Relaxed structures from a DFT study of Cu on Ga's site at the As core of the 30° Shockley partial in GaAs (F-43m)

They can include metastable forms and reference structures, such as a clean host or a free molecule. Learned potentials proposed many of the starting structures, and made any amorphous part.

The defect in the dipole's cell (As288CuGa287, charge -1, net moment 1 μB), relaxed in r2SCAN:
576
Lattice="21.4436 -19.6645 0.9696 20.3312 19.6645 -0.8532 0 0 16.0337" pbc="T T T"
As 12.493 9.4 -0.37
Ga 28.722 10.229 -0.282
As 17.182 6.116 -0.194
As 24.148 6.122 -0.154
Ga 19.502 6.931 -0.158
Ga 26.454 6.938 -0.205
As 19.484 9.387 -0.167
As 26.425 9.389 -0.206
Ga 14.826 10.209 -0.24
Ga 21.801 10.204 -0.158
As 14.856 12.672 -0.209
Ga 24.212 3.669 -0.102
As 21.807 12.659 -0.12
Ga 17.187 13.485 -0.133
Ga 24.117 13.48 -0.145
As 24.143 15.933 -0.067
As 17.254 15.942 -0.045
Ga 19.585 16.777 -0.016
As 12.896 -0.51 0.066
Ga 26.861 -2.857 0.233
Ga 13.004 -2.919 0.322
As 31.644 -3.584 0.392
Ga 10.727 -6.289 0.478
Ga 31.624 -6.067 0.491
As 10.761 -3.886 0.491
As 8.393 -7.004 0.605
Ga 6.107 -2.893 0.733
Ga 34.001 -2.807 0.86
As 6.138 -0.424 0.881
Ga 3.904 0.442 0.977
As 41.227 -0.424 1.103
Ga 38.937 0.411 1.163
As 4.219 2.886 1.206
As 34.164 -0.364 1.28
Ga 6.584 3.684 1.263
As 6.637 6.143 1.366
Ga 34.488 3.75 1.507
As 34.526 6.191 1.538
Ga 8.988 6.917 1.539
As 11.416 2.781 1.647
Ga 11.329 10.249 1.608
As 32.189 2.997 1.675
As 13.681 6.116 1.705
Ga 29.906 6.999 1.674
As 29.89 9.437 1.698
As 9.568 -0.628 1.815
Ga 13.725 3.651 1.77
Ga 27.676 3.679 1.848
As 27.62 6.136 1.79
Ga 16.006 6.934 1.794
As 15.998 9.394 1.778
As 22.958 9.386 1.842
Ga 18.322 10.208 1.835
Ga 25.268 10.201 1.807
As 25.263 12.651 1.841
As 18.416 2.85 1.894
As 25.379 2.856 1.906
Ga 20.73 3.664 1.911
As 20.672 6.118 1.855
Ga 22.985 6.933 1.85
As 18.34 12.666 1.874
Ga 20.66 13.486 1.895
As 23.217 -0.421 2.042
As 30.043 -0.407 1.952
Ga 11.778 0.358 2.042
Ga 25.517 0.403 2.005
As 20.712 15.942 1.981
Ga 23.029 16.775 1.965
As 16.252 -0.423 2.089
Ga 18.552 0.4 2.055
As 18.73 -16.789 2.21
Ga 21.043 -15.958 2.177
As 21.044 -3.686 2.187
Ga 16.406 -2.871 2.219
Ga 23.354 -2.871 2.188
As 21.108 -13.503 2.252
Ga 16.498 -12.668 2.314
Ga 23.429 -12.685 2.26
As 16.502 -10.219 2.338
As 23.451 -10.228 2.288
Ga 18.812 -9.406 2.292
Ga 25.777 -9.415 2.329
As 18.79 -6.954 2.274
As 25.769 -6.957 2.303
Ga 21.101 -6.138 2.256
As 14.126 -3.726 2.33
As 28.053 -3.678 2.281
Ga 30.374 -2.82 2.318
Ga 14.161 -6.168 2.365
Ga 28.094 -6.135 2.373
Ga 9.561 -3.011 2.428
Ga 32.17 0.656 2.376
As 30.451 -10.265 2.475
Ga 11.875 -9.435 2.472
As 11.861 -6.996 2.502
As 32.794 -6.937 2.53
Ga 7.234 -6.199 2.624
As 7.253 -3.759 2.683
Ga 35.136 -6.152 2.753
As 35.192 -3.693 2.842
Ga 7.494 0.408 2.772
Ga 37.548 -2.891 2.938
As 2.832 -0.425 2.986
Ga 0.55 0.419 3.042
As 37.791 -0.436 3.149
Ga 35.508 0.368 3.245
As 7.793 2.827 3.26
As 35.615 2.857 3.461
Ga 10.178 3.569 3.579
As 10.164 6.061 3.58
Ga 33.378 6.992 3.564
As 12.494 9.4 3.641
Ga 31.082 3.849 3.69
As 31.049 6.263 3.682
Ga 12.491 6.921 3.684
Ga 28.736 10.226 3.724
As 14.918 2.846 3.826
As 28.839 2.863 3.84
As 17.184 6.12 3.817
Ga 26.461 6.948 3.8
As 19.488 9.39 3.841
As 26.431 9.399 3.8
Ga 14.825 10.216 3.77
As 14.847 12.68 3.803
As 21.91 2.852 3.925
Ga 17.242 3.663 3.882
Ga 24.213 3.669 3.904
As 24.155 6.124 3.852
Ga 19.505 6.934 3.853
Ga 21.805 10.208 3.851
As 21.817 12.665 3.887
Ga 17.18 13.486 3.881
Ga 24.132 13.487 3.863
As 24.184 15.946 3.938
Ga 22.053 0.401 4.034
Ga 28.913 0.382 3.976
As 17.236 15.943 3.975
Ga 19.564 16.774 3.999
As 19.758 -0.42 4.051
As 26.627 -0.421 4.052
Ga 15.052 0.399 4.076
As 22.183 -16.783 4.175
Ga 17.578 -15.963 4.232
Ga 24.514 -15.954 4.185
As 17.581 -3.693 4.218
As 24.532 -3.692 4.216
Ga 19.879 -2.87 4.183
Ga 26.849 -2.865 4.249
As 12.734 -0.441 4.194
As 17.639 -13.504 4.301
As 24.585 -13.498 4.268
Ga 19.95 -12.684 4.265
Ga 26.92 -12.686 4.329
As 19.966 -10.228 4.293
As 26.952 -10.223 4.348
Ga 22.283 -9.411 4.288
As 22.267 -6.957 4.269
Ga 17.632 -6.143 4.281
Ga 24.587 -6.145 4.291
Ga 12.946 -2.885 4.312
As 13.049 -10.238 4.443
Ga 15.352 -9.415 4.359
As 15.332 -6.972 4.352
As 29.3 -6.935 4.403
As 31.661 -3.583 4.396
Ga 29.288 -9.411 4.452
Ga 10.676 -6.139 4.499
Ga 31.63 -6.067 4.495
As 10.641 -3.666 4.519
As 8.386 -6.992 4.613
Ga 6.175 -2.902 4.734
As 6.412 -0.438 4.839
Ga 34.041 -2.845 4.853
Ga 4.091 0.416 4.95
Ga 32.256 0.651 4.86
As 41.153 -0.426 5.136
Ga 38.866 0.414 5.206
As 4.25 2.874 5.204
As 34.379 -0.43 5.275
Ga 6.602 3.675 5.26
As 6.648 6.138 5.363
Ga 34.509 3.755 5.486
As 34.534 6.196 5.548
Ga 8.992 6.923 5.546
As 32.226 2.977 5.639
Ga 11.329 10.253 5.617
As 11.383 2.781 5.699
As 13.674 6.108 5.723
Ga 29.901 7.008 5.712
As 29.89 9.444 5.72
Ga 13.721 3.641 5.8
Ga 27.667 3.685 5.826
As 27.615 6.14 5.799
Ga 16.005 6.93 5.805
As 15.996 9.392 5.785
Ga 18.323 10.205 5.842
Ga 25.27 10.199 5.817
As 30.242 -0.35 5.946
As 18.435 2.855 5.905
As 25.372 2.856 5.915
Ga 20.744 3.668 5.92
As 20.679 6.121 5.863
Ga 22.99 6.934 5.856
As 22.96 9.387 5.851
As 25.26 12.649 5.855
As 18.344 12.663 5.878
Ga 20.664 13.486 5.899
As 16.305 -0.424 6.049
Ga 18.593 0.405 6.033
Ga 25.481 0.402 6.041
As 20.721 15.942 5.979
Ga 23.038 16.781 5.96
As 23.192 -0.423 6.066
As 18.715 -16.787 6.223
Ga 21.032 -15.956 6.189
As 21.043 -3.688 6.202
Ga 16.413 -2.874 6.21
Ga 23.352 -2.873 6.2
As 21.102 -13.501 6.262
Ga 16.505 -12.667 6.323
Ga 23.423 -12.677 6.27
As 23.452 -10.221 6.296
Ga 18.814 -9.405 6.304
Ga 25.779 -9.406 6.34
As 18.79 -6.955 6.289
As 25.777 -6.947 6.311
Ga 21.101 -6.14 6.268
As 14.122 -3.709 6.298
As 28.076 -3.658 6.284
Ga 30.402 -2.783 6.315
Ga 11.637 0.382 6.272
As 16.505 -10.219 6.355
Ga 11.878 -9.44 6.449
As 11.868 -7.001 6.449
Ga 14.165 -6.159 6.355
Ga 28.106 -6.12 6.378
As 30.452 -10.262 6.482
As 32.791 -6.933 6.541
Ga 7.233 -6.209 6.643
Ga 9.532 -3.002 6.644
As 7.232 -3.77 6.728
Ga 35.131 -6.148 6.773
As 35.177 -3.689 6.878
As 2.873 -0.416 6.926
Ga 37.528 -2.878 6.959
Ga 0.585 0.42 6.999
Ga 7.359 0.434 6.964
As 37.707 -0.418 7.206
As 9.528 -0.609 7.274
Ga 35.412 0.444 7.336
As 7.762 2.856 7.289
As 35.599 2.903 7.482
Ga 10.16 3.597 7.628
As 10.155 6.081 7.594
Ga 33.371 6.999 7.572
As 12.494 9.406 7.649
Ga 31.084 3.732 7.676
As 31.069 6.184 7.681
Ga 12.488 6.93 7.699
Ga 28.725 10.23 7.736
As 14.946 2.85 7.839
As 28.811 2.887 7.838
As 17.194 6.131 7.826
Ga 26.456 6.939 7.812
As 26.427 9.391 7.811
Ga 14.829 10.214 7.778
As 14.857 12.676 7.808
Ga 28.998 0.442 7.91
As 21.911 2.851 7.939
Ga 17.256 3.678 7.889
Ga 24.215 3.671 7.915
As 24.15 6.124 7.863
Ga 19.513 6.94 7.861
As 19.489 9.394 7.851
Ga 21.805 10.208 7.86
As 21.809 12.663 7.898
Ga 17.189 13.487 7.885
Ga 24.12 13.481 7.873
As 26.698 -0.408 8.029
As 17.255 15.943 7.972
As 24.145 15.935 7.95
Ga 19.587 16.777 8.002
As 19.731 -0.416 8.072
Ga 15.218 0.41 8.059
Ga 22.028 0.399 8.054
As 22.193 -16.783 8.174
Ga 17.579 -15.959 8.249
Ga 24.523 -15.956 8.183
As 17.566 -3.688 8.227
As 24.542 -3.684 8.222
Ga 19.868 -2.867 8.192
Ga 26.861 -2.857 8.249
As 12.972 -0.449 8.168
As 17.64 -13.502 8.313
As 24.589 -13.5 8.267
Ga 19.951 -12.683 8.277
Ga 26.924 -12.695 8.331
As 19.971 -10.227 8.303
Ga 22.287 -9.409 8.299
As 22.274 -6.954 8.278
Ga 17.621 -6.139 8.291
Ga 24.594 -6.138 8.299
Ga 12.997 -2.908 8.32
As 26.952 -10.229 8.353
Ga 15.338 -9.406 8.367
As 15.313 -6.955 8.363
As 29.295 -6.933 8.411
As 31.644 -3.584 8.408
As 13.028 -10.216 8.455
Ga 29.285 -9.408 8.457
Ga 10.735 -6.294 8.5
Ga 31.625 -6.066 8.506
As 10.764 -3.887 8.515
As 8.397 -7.002 8.623
Ga 6.11 -2.896 8.752
Ga 34.001 -2.807 8.877
As 6.153 -0.423 8.897
Ga 3.913 0.443 8.993
As 41.227 -0.424 9.123
Ga 38.937 0.411 9.181
As 4.222 2.887 9.221
As 34.163 -0.364 9.297
Ga 6.587 3.686 9.288
As 6.638 6.147 9.381
Ga 34.488 3.75 9.524
As 34.526 6.192 9.556
Ga 8.983 6.938 9.56
Ga 11.329 10.255 9.627
As 11.421 2.809 9.695
As 32.189 2.997 9.692
As 13.687 6.128 9.728
Ga 29.908 7.003 9.692
As 29.893 9.443 9.718
As 9.61 -0.607 9.803
Ga 13.737 3.667 9.805
As 27.621 6.138 9.808
Ga 16.012 6.943 9.815
As 16.001 9.401 9.796
Ga 25.273 10.207 9.825
As 18.431 2.857 9.92
As 25.38 2.857 9.924
Ga 20.74 3.671 9.931
Ga 27.677 3.681 9.866
As 20.678 6.124 9.875
Ga 22.99 6.938 9.868
As 22.963 9.391 9.86
Ga 18.325 10.213 9.853
As 18.343 12.67 9.891
As 25.269 12.658 9.859
Ga 20.663 13.488 9.913
As 30.042 -0.406 9.969
Ga 25.518 0.404 10.022
As 20.716 15.944 9.999
Ga 23.035 16.777 9.984
As 16.296 -0.416 10.112
As 23.219 -0.419 10.06
Ga 11.811 0.399 10.141
Ga 18.583 0.408 10.075
As 18.73 -16.789 10.227
Ga 21.043 -15.958 10.194
As 21.045 -3.685 10.205
Ga 16.411 -2.866 10.23
Ga 23.356 -2.87 10.205
As 21.108 -13.503 10.269
Ga 16.499 -12.668 10.331
Ga 23.429 -12.685 10.278
As 23.452 -10.228 10.305
Ga 18.813 -9.405 10.309
Ga 25.777 -9.414 10.346
As 18.792 -6.954 10.292
As 25.769 -6.956 10.32
Ga 21.102 -6.138 10.273
As 14.117 -3.687 10.346
As 28.053 -3.677 10.297
Ga 30.373 -2.819 10.334
As 16.504 -10.219 10.356
Ga 14.157 -6.141 10.38
Ga 28.094 -6.134 10.39
Ga 32.169 0.656 10.393
As 30.448 -10.251 10.489
Ga 11.877 -9.427 10.493
As 11.863 -6.984 10.529
As 32.794 -6.932 10.547
Ga 9.572 -2.991 10.452
Ga 7.241 -6.19 10.643
As 7.263 -3.748 10.701
Ga 35.137 -6.15 10.771
Ga 7.515 0.421 10.783
As 35.192 -3.691 10.859
Ga 37.549 -2.89 10.955
As 2.842 -0.423 11.003
Ga 0.557 0.42 11.059
As 37.79 -0.436 11.166
Ga 35.508 0.368 11.262
As 7.806 2.84 11.273
As 35.616 2.857 11.478
Ga 10.19 3.604 11.642
As 10.158 6.088 11.589
Ga 33.378 6.994 11.581
Ga 31.082 3.85 11.707
As 31.05 6.265 11.699
Ga 12.488 6.929 11.707
As 12.495 9.407 11.658
Ga 28.741 10.239 11.742
As 14.923 2.848 11.849
As 17.187 6.124 11.835
Ga 26.464 6.954 11.818
As 26.436 9.406 11.818
Ga 14.825 10.218 11.789
As 14.848 12.683 11.82
As 21.914 2.854 11.946
As 28.84 2.863 11.857
Ga 17.239 3.668 11.902
Ga 24.215 3.672 11.922
As 24.159 6.127 11.87
Ga 19.507 6.938 11.871
As 19.49 9.394 11.859
Ga 21.807 10.212 11.868
As 21.821 12.669 11.905
Ga 17.18 13.488 11.898
Ga 24.136 13.493 11.881
Ga 28.912 0.382 11.994
As 17.237 15.944 11.992
As 24.193 15.951 11.956
Ga 19.566 16.775 12.016
As 19.766 -0.418 12.076
As 26.627 -0.421 12.071
Ga 15.051 0.393 12.071
Ga 22.057 0.402 12.055
As 22.185 -16.783 12.191
Ga 17.578 -15.963 12.249
Ga 24.516 -15.954 12.202
As 17.578 -3.689 12.234
As 24.531 -3.691 12.234
Ga 19.877 -2.869 12.199
As 17.64 -13.505 12.318
As 24.587 -13.498 12.285
Ga 19.951 -12.684 12.282
Ga 26.922 -12.686 12.347
As 19.967 -10.227 12.31
Ga 22.284 -9.411 12.306
As 22.267 -6.956 12.287
Ga 17.632 -6.139 12.297
Ga 24.587 -6.145 12.309
Ga 26.849 -2.865 12.266
Ga 12.952 -2.806 12.338
As 12.742 -0.358 12.296
As 26.952 -10.223 12.364
Ga 15.35 -9.408 12.371
As 15.33 -6.962 12.363
As 29.299 -6.931 12.421
As 31.661 -3.582 12.413
As 13.05 -10.235 12.461
Ga 29.287 -9.406 12.47
Ga 10.679 -6.102 12.522
Ga 31.63 -6.065 12.513
As 8.394 -6.977 12.632
As 10.652 -3.62 12.55
Ga 6.185 -2.891 12.756
Ga 34.041 -2.844 12.87
As 6.436 -0.431 12.857
Ga 32.255 0.651 12.877
Ga 4.109 0.417 12.966
As 41.156 -0.425 13.15
Ga 38.868 0.415 13.222
As 4.25 2.875 13.219
As 34.379 -0.43 13.292
Ga 6.603 3.67 13.277
As 6.651 6.136 13.378
Ga 34.51 3.755 13.503
As 34.534 6.195 13.564
Ga 8.993 6.928 13.565
Ga 11.329 10.255 13.635
As 11.328 2.671 13.66
As 32.227 2.977 13.655
As 13.659 6.082 13.735
Ga 29.902 7.01 13.729
As 29.89 9.447 13.736
Ga 13.638 3.596 13.796
Ga 27.668 3.685 13.844
As 27.616 6.141 13.816
Ga 15.989 6.917 13.821
As 15.991 9.383 13.802
Ga 25.273 10.207 13.834
As 18.43 2.852 13.923
As 25.373 2.856 13.933
Ga 20.739 3.668 13.938
As 20.678 6.122 13.881
Ga 22.99 6.936 13.873
As 22.963 9.39 13.868
Ga 18.318 10.2 13.859
As 18.342 12.659 13.895
As 25.268 12.658 13.872
Ga 20.663 13.484 13.916
As 30.242 -0.35 13.963
As 20.721 15.942 13.995
Ga 23.04 16.782 13.976
As 16.295 -0.422 14.064
As 23.191 -0.423 14.088
Ga 18.581 0.402 14.053
Ga 25.48 0.402 14.061
As 18.716 -16.786 14.239
Ga 21.033 -15.956 14.206
As 21.04 -3.687 14.219
Ga 16.403 -2.87 14.226
Ga 23.349 -2.873 14.218
As 21.103 -13.5 14.279
Ga 16.505 -12.665 14.337
Ga 23.424 -12.678 14.287
As 23.452 -10.221 14.313
Ga 18.813 -9.403 14.32
As 18.788 -6.952 14.306
As 25.777 -6.948 14.328
Ga 21.099 -6.139 14.285
As 14.114 -3.705 14.311
As 28.076 -3.658 14.302
Ga 30.402 -2.783 14.333
Cu 11.599 0.353 14.288
As 16.505 -10.216 14.368
Ga 25.78 -9.407 14.357
Ga 14.163 -6.15 14.366
Ga 28.106 -6.12 14.397
As 30.451 -10.257 14.5
Ga 11.876 -9.433 14.464
As 11.866 -6.993 14.463
As 32.791 -6.932 14.558
Ga 7.241 -6.187 14.661
Ga 9.548 -2.911 14.678
Ga 35.131 -6.148 14.791
As 7.254 -3.744 14.75
As 35.177 -3.688 14.895
As 2.876 -0.416 14.938
Ga 37.528 -2.878 14.976
Ga 0.587 0.42 15.013
Ga 7.39 0.416 15
As 37.708 -0.418 15.221
As 9.592 -0.52 15.336
As 7.75 2.85 15.305
Ga 35.412 0.445 15.352
As 35.6 2.903 15.499
Ga 10.162 3.565 15.576
As 10.154 6.062 15.604
Ga 33.371 6.999 15.587
Ga 31.084 3.731 15.692
As 31.069 6.184 15.696
Ga 12.481 6.921 15.706
As 14.91 2.822 15.833
Ga 28.999 0.442 15.927
As 28.812 2.887 15.855
Ga 17.223 3.658 15.897
As 26.699 -0.409 16.047
As 21.907 2.849 15.955
As 19.72 -0.418 16.092
Ga 15.136 0.372 16.056
Ga 22.02 0.397 16.074
As 22.193 -16.784 16.19
Ga 24.524 -15.957 16.199
As 17.56 -3.686 16.244
As 24.542 -3.684 16.239
Ga 19.862 -2.868 16.209
Ga 17.579 -15.958 16.265
As 17.639 -13.501 16.329
As 24.59 -13.5 16.284
Ga 19.951 -12.682 16.293
Ga 26.927 -12.698 16.346
As 19.97 -10.226 16.319
Ga 22.286 -9.409 16.315
As 22.273 -6.954 16.294
Ga 17.618 -6.137 16.308
Ga 24.593 -6.139 16.316
As 26.953 -10.231 16.371
Ga 15.338 -9.407 16.38
As 15.312 -6.958 16.373
As 29.295 -6.936 16.431
As 13.028 -10.217 16.468
Ga 29.287 -9.411 16.478
